Relaxed structures: Fm-3m SrO(100) on P4/n SrBr2(001)

10 cells of SrO(100) on 1 of SrBr2(001), with [021] along [100]; the film is strained by +0.7% and +0.7% in the plane and −0.1% along its normal. The learned potential PET-MAD placed the film on the substrate, for up to three pairs of terminations. DFT then relaxed up to 6 Å on each side of the interface, with the rest of the substrate held and the rest of the film rigid, and the same atoms of each slab alone.

The interface (60 Br, 70 O and 100 Sr atoms), relaxed in r2SCAN+rVV10:
230
Lattice="11.5981 0 0 0 11.5981 0 0 0 53.76" pbc="T T F"
Br 5.801 5.802 7.312
Br 2.405 4.818 8.533
Br 9.191 6.784 8.527
Br 10.686 3.169 8.562
Br 0.916 8.433 8.567
Sr 7.628 4.191 9.148
Sr 3.972 7.41 9.149
Sr 1.851 1.99 9.492
Sr 9.742 9.612 9.498
Sr 0 5.803 10.096
Br 8.168 1.005 10.169
Br 4.79 2.443 10.229
Br 6.806 9.158 10.23
Br 3.433 10.596 10.167
Br 0.001 -0.001 10.857
Br 5.799 5.8 11.001
Br 9.154 4.769 11.832
Br 2.442 6.83 11.834
Sr 5.798 0.004 11.96
Br 0.994 3.408 11.988
Br 10.605 8.193 11.99
Sr 9.836 1.864 12.726
Sr 1.763 9.741 12.727
Sr 3.95 4.086 12.779
Sr 7.644 7.516 12.781
Br 3.352 1.089 13.618
Br 6.888 2.447 13.618
Br 4.71 9.151 13.618
Br 8.246 10.509 13.618
Br 0 0 14.521
Br 5.799 5.799 14.521
Br 10.509 3.352 15.424
Br 2.447 4.71 15.424
Br 9.151 6.888 15.424
Br 1.089 8.246 15.424
Sr 1.881 1.719 16.303
Sr 7.518 3.919 16.303
Sr 4.08 7.68 16.303
Sr 9.717 9.879 16.303
Sr 0 5.799 17.06
Br 8.212 1.022 17.308
Br 4.777 2.413 17.308
Br 6.821 9.185 17.308
Br 3.386 10.576 17.308
Br 0 0 18.064
Br 5.799 5.799 18.064
Br 1.022 3.386 18.819
Br 9.185 4.777 18.819
Br 2.413 6.821 18.819
Br 10.576 8.212 18.819
Sr 5.799 0 19.067
Sr 9.879 1.881 19.825
Sr 3.919 4.08 19.825
Sr 7.68 7.518 19.825
Sr 1.719 9.717 19.825
Br 3.352 1.089 20.703
Br 6.888 2.447 20.703
Br 4.71 9.151 20.703
Br 8.246 10.509 20.703
Br 0 0 21.606
Br 5.799 5.799 21.606
Br 10.509 3.352 22.509
Br 2.447 4.71 22.509
Br 9.151 6.888 22.509
Br 1.089 8.246 22.509
Sr 1.827 1.75 23.303
Sr 7.54 4.026 23.405
Sr 9.665 9.814 23.397
Sr 4.133 7.692 23.475
Br 8.108 1.006 24.142
Br 4.792 2.438 24.187
Sr 0.005 5.848 24.192
Br 3.336 10.603 24.308
Br 6.817 9.122 24.41
Br 11.529 -0.001 24.989
Br 5.88 5.859 25.486
Br 1.063 3.375 25.879
Br 9.267 4.766 25.942
Br 2.369 6.844 25.986
Sr 5.792 11.578 25.988
Br 10.53 8.242 26.081
Sr 9.644 1.801 26.605
Sr 3.954 3.892 26.65
Sr 1.706 9.98 26.871
Br 3.441 1.017 27.627
Br 6.739 2.659 27.619
Br 4.679 9.095 27.627
Sr 7.494 7.719 27.658
Br 8.192 10.769 27.702
Br 0.034 0.559 28.334
O 7.371 7.407 29.963
Sr 3.749 0.479 30.836
Sr 7.237 1.584 30.814
Sr 6.085 5.002 30.809
Sr 9.633 6.193 30.838
Sr 4.868 8.627 30.76
Sr 8.45 9.825 30.818
Sr 10.756 2.692 30.917
Sr 2.575 3.89 30.945
O 3.802 6.228 30.912
Sr 1.446 7.376 30.895
O 2.576 9.7 30.914
O 4.908 2.817 30.969
O 8.43 3.934 30.963
O 0.283 5.083 30.978
O 10.737 8.544 30.972
Sr 0.288 10.863 30.998
O 6.076 10.867 30.997
O 9.511 0.459 31.074
O 1.497 1.642 31.113
O 3.774 0.429 33.433
O 7.227 1.614 33.428
Sr 4.932 2.746 33.429
O 10.722 2.763 33.441
O 2.61 3.945 33.439
Sr 8.403 3.905 33.41
Sr 0.283 5.07 33.445
O 6.119 5.136 33.356
Sr 3.784 6.242 33.401
O 9.518 6.263 33.378
O 1.458 7.397 33.404
O 4.967 8.53 33.369
Sr 10.719 8.551 33.432
Sr 2.628 9.719 33.428
O 8.387 9.66 33.395
Sr 6.083 10.885 33.414
Sr 9.539 0.449 33.471
Sr 1.458 1.591 33.489
Sr 7.246 7.408 33.501
O 0.291 10.858 33.473
Sr 3.768 0.44 35.999
O 9.567 0.44 35.999
O 1.448 1.599 35.999
Sr 7.247 1.599 35.999
O 4.927 2.759 35.999
Sr 10.726 2.759 35.999
Sr 2.608 3.919 35.999
O 8.407 3.919 35.999
O 0.288 5.079 35.999
Sr 6.087 5.079 35.999
O 3.768 6.239 35.999
Sr 9.567 6.239 35.999
Sr 1.448 7.399 35.999
O 7.247 7.399 35.999
Sr 4.927 8.558 35.999
O 10.726 8.558 35.999
O 2.608 9.718 35.999
Sr 8.407 9.718 35.999
Sr 0.288 10.878 35.999
O 6.087 10.878 35.999
O 3.768 0.44 38.57
Sr 9.567 0.44 38.57
Sr 1.448 1.599 38.57
O 7.247 1.599 38.57
Sr 4.927 2.759 38.57
O 10.726 2.759 38.57
O 2.608 3.919 38.57
Sr 8.407 3.919 38.57
Sr 0.288 5.079 38.57
O 6.087 5.079 38.57
Sr 3.768 6.239 38.57
O 9.567 6.239 38.57
O 1.448 7.399 38.57
Sr 7.247 7.399 38.57
O 4.927 8.558 38.57
Sr 10.726 8.558 38.57
Sr 2.608 9.718 38.57
O 8.407 9.718 38.57
O 0.288 10.878 38.57
Sr 6.087 10.878 38.57
Sr 3.768 0.44 41.141
O 9.567 0.44 41.141
O 1.448 1.599 41.141
Sr 7.247 1.599 41.141
O 4.927 2.759 41.141
Sr 10.726 2.759 41.141
Sr 2.608 3.919 41.141
O 8.407 3.919 41.141
O 0.288 5.079 41.141
Sr 6.087 5.079 41.141
O 3.768 6.239 41.141
Sr 9.567 6.239 41.141
Sr 1.448 7.399 41.141
O 7.247 7.399 41.141
Sr 4.927 8.558 41.141
O 10.726 8.558 41.141
O 2.608 9.718 41.141
Sr 8.407 9.718 41.141
Sr 0.288 10.878 41.141
O 6.087 10.878 41.141
O 3.765 0.44 43.713
Sr 9.567 0.441 43.712
Sr 1.448 1.601 43.712
O 7.244 1.599 43.713
Sr 4.928 2.761 43.712
O 10.724 2.759 43.713
O 2.605 3.919 43.713
Sr 8.407 3.92 43.712
Sr 0.289 5.08 43.712
O 6.084 5.079 43.713
Sr 3.768 6.24 43.712
O 9.564 6.239 43.713
O 1.445 7.398 43.713
Sr 7.247 7.4 43.712
O 4.925 8.558 43.713
Sr 10.727 8.56 43.712
Sr 2.608 9.719 43.712
O 8.404 9.718 43.713
O 0.285 10.878 43.713
Sr 6.088 10.879 43.712
Sr 3.766 0.439 46.249
O 9.565 0.433 46.184
O 1.446 1.593 46.184
Sr 7.246 1.598 46.249
O 4.926 2.753 46.184
Sr 10.725 2.758 46.249
Sr 2.607 3.918 46.249
O 8.405 3.913 46.184
O 0.287 5.073 46.184
Sr 6.086 5.078 46.249
O 3.766 6.232 46.184
Sr 9.565 6.238 46.249
Sr 1.447 7.397 46.249
O 7.246 7.392 46.184
Sr 4.926 8.557 46.249
O 10.725 8.552 46.184
O 2.606 9.712 46.184
Sr 8.406 9.717 46.249
Sr 0.287 10.877 46.249
O 6.086 10.872 46.184

The strained slab of Fm-3m SrO(100) alone (70 O and 70 Sr atoms), relaxed in r2SCAN+rVV10:
140
Lattice="11.5981 0 0 0 11.5981 0 0 0 28.8" pbc="T T F"
Sr 3.706 0.446 6.734
Sr 7.185 1.605 6.734
Sr 10.665 2.765 6.734
Sr 2.546 3.925 6.734
Sr 6.026 5.085 6.734
Sr 9.505 6.245 6.734
Sr 1.386 7.404 6.734
Sr 4.866 8.564 6.734
Sr 8.345 9.724 6.734
Sr 0.227 10.884 6.734
O 9.505 0.443 6.79
O 1.386 1.603 6.79
O 4.866 2.763 6.79
O 8.345 3.923 6.79
O 0.227 5.082 6.79
O 3.706 6.242 6.79
O 7.185 7.402 6.79
O 10.665 8.562 6.79
O 2.546 9.722 6.79
O 6.026 10.882 6.79
O 3.706 0.446 9.243
O 7.185 1.605 9.243
O 10.665 2.765 9.243
O 2.546 3.925 9.243
O 6.026 5.085 9.243
O 9.505 6.245 9.243
O 1.386 7.404 9.243
O 4.866 8.564 9.243
O 8.345 9.724 9.243
O 0.227 10.884 9.243
Sr 9.505 0.446 9.269
Sr 1.386 1.606 9.269
Sr 4.866 2.765 9.269
Sr 8.345 3.925 9.269
Sr 0.227 5.085 9.269
Sr 3.706 6.245 9.269
Sr 7.185 7.405 9.269
Sr 10.665 8.564 9.269
Sr 2.546 9.724 9.269
Sr 6.026 10.884 9.269
Sr 3.707 0.446 11.829
O 9.506 0.446 11.829
O 1.387 1.606 11.829
Sr 7.186 1.606 11.829
O 4.867 2.766 11.829
Sr 10.666 2.766 11.829
Sr 2.547 3.925 11.829
O 8.346 3.925 11.829
O 0.227 5.085 11.829
Sr 6.026 5.085 11.829
O 3.707 6.245 11.829
Sr 9.506 6.245 11.829
Sr 1.387 7.405 11.829
O 7.186 7.405 11.829
Sr 4.867 8.565 11.829
O 10.666 8.565 11.829
O 2.547 9.725 11.829
Sr 8.346 9.725 11.829
Sr 0.227 10.884 11.829
O 6.026 10.884 11.829
O 3.707 0.446 14.4
Sr 9.506 0.446 14.4
Sr 1.387 1.606 14.4
O 7.186 1.606 14.4
Sr 4.867 2.766 14.4
O 10.666 2.766 14.4
O 2.547 3.925 14.4
Sr 8.346 3.925 14.4
Sr 0.227 5.085 14.4
O 6.026 5.085 14.4
Sr 3.707 6.245 14.4
O 9.506 6.245 14.4
O 1.387 7.405 14.4
Sr 7.186 7.405 14.4
O 4.867 8.565 14.4
Sr 10.666 8.565 14.4
Sr 2.547 9.725 14.4
O 8.346 9.725 14.4
O 0.227 10.884 14.4
Sr 6.026 10.884 14.4
Sr 3.707 0.446 16.971
O 9.506 0.446 16.971
O 1.387 1.606 16.971
Sr 7.186 1.606 16.971
O 4.867 2.766 16.971
Sr 10.666 2.766 16.971
Sr 2.547 3.925 16.971
O 8.346 3.925 16.971
O 0.227 5.085 16.971
Sr 6.026 5.085 16.971
O 3.707 6.245 16.971
Sr 9.506 6.245 16.971
Sr 1.387 7.405 16.971
O 7.186 7.405 16.971
Sr 4.867 8.565 16.971
O 10.666 8.565 16.971
O 2.547 9.725 16.971
Sr 8.346 9.725 16.971
Sr 0.227 10.884 16.971
O 6.026 10.884 16.971
O 3.704 0.446 19.543
Sr 9.506 0.448 19.542
Sr 1.388 1.607 19.542
O 7.183 1.606 19.543
Sr 4.867 2.767 19.542
O 10.663 2.766 19.543
O 2.544 3.925 19.543
Sr 8.347 3.927 19.542
Sr 0.228 5.087 19.542
O 6.024 5.085 19.543
Sr 3.707 6.247 19.542
O 9.503 6.245 19.543
O 1.384 7.405 19.543
Sr 7.187 7.406 19.542
O 4.864 8.565 19.543
Sr 10.666 8.566 19.542
Sr 2.547 9.726 19.542
O 8.343 9.725 19.543
O 0.225 10.884 19.543
Sr 6.027 10.886 19.542
O 9.504 0.44 22.014
O 1.386 1.6 22.014
O 4.865 2.76 22.014
O 8.345 3.919 22.014
O 0.226 5.079 22.014
O 3.705 6.239 22.014
O 7.185 7.399 22.014
O 10.664 8.559 22.014
O 2.546 9.718 22.014
O 6.025 10.878 22.014
Sr 3.705 0.445 22.079
Sr 7.185 1.605 22.079
Sr 10.664 2.765 22.079
Sr 2.546 3.925 22.079
Sr 6.025 5.084 22.079
Sr 9.505 6.244 22.079
Sr 1.386 7.404 22.079
Sr 4.865 8.564 22.079
Sr 8.345 9.723 22.079
Sr 0.226 10.883 22.079
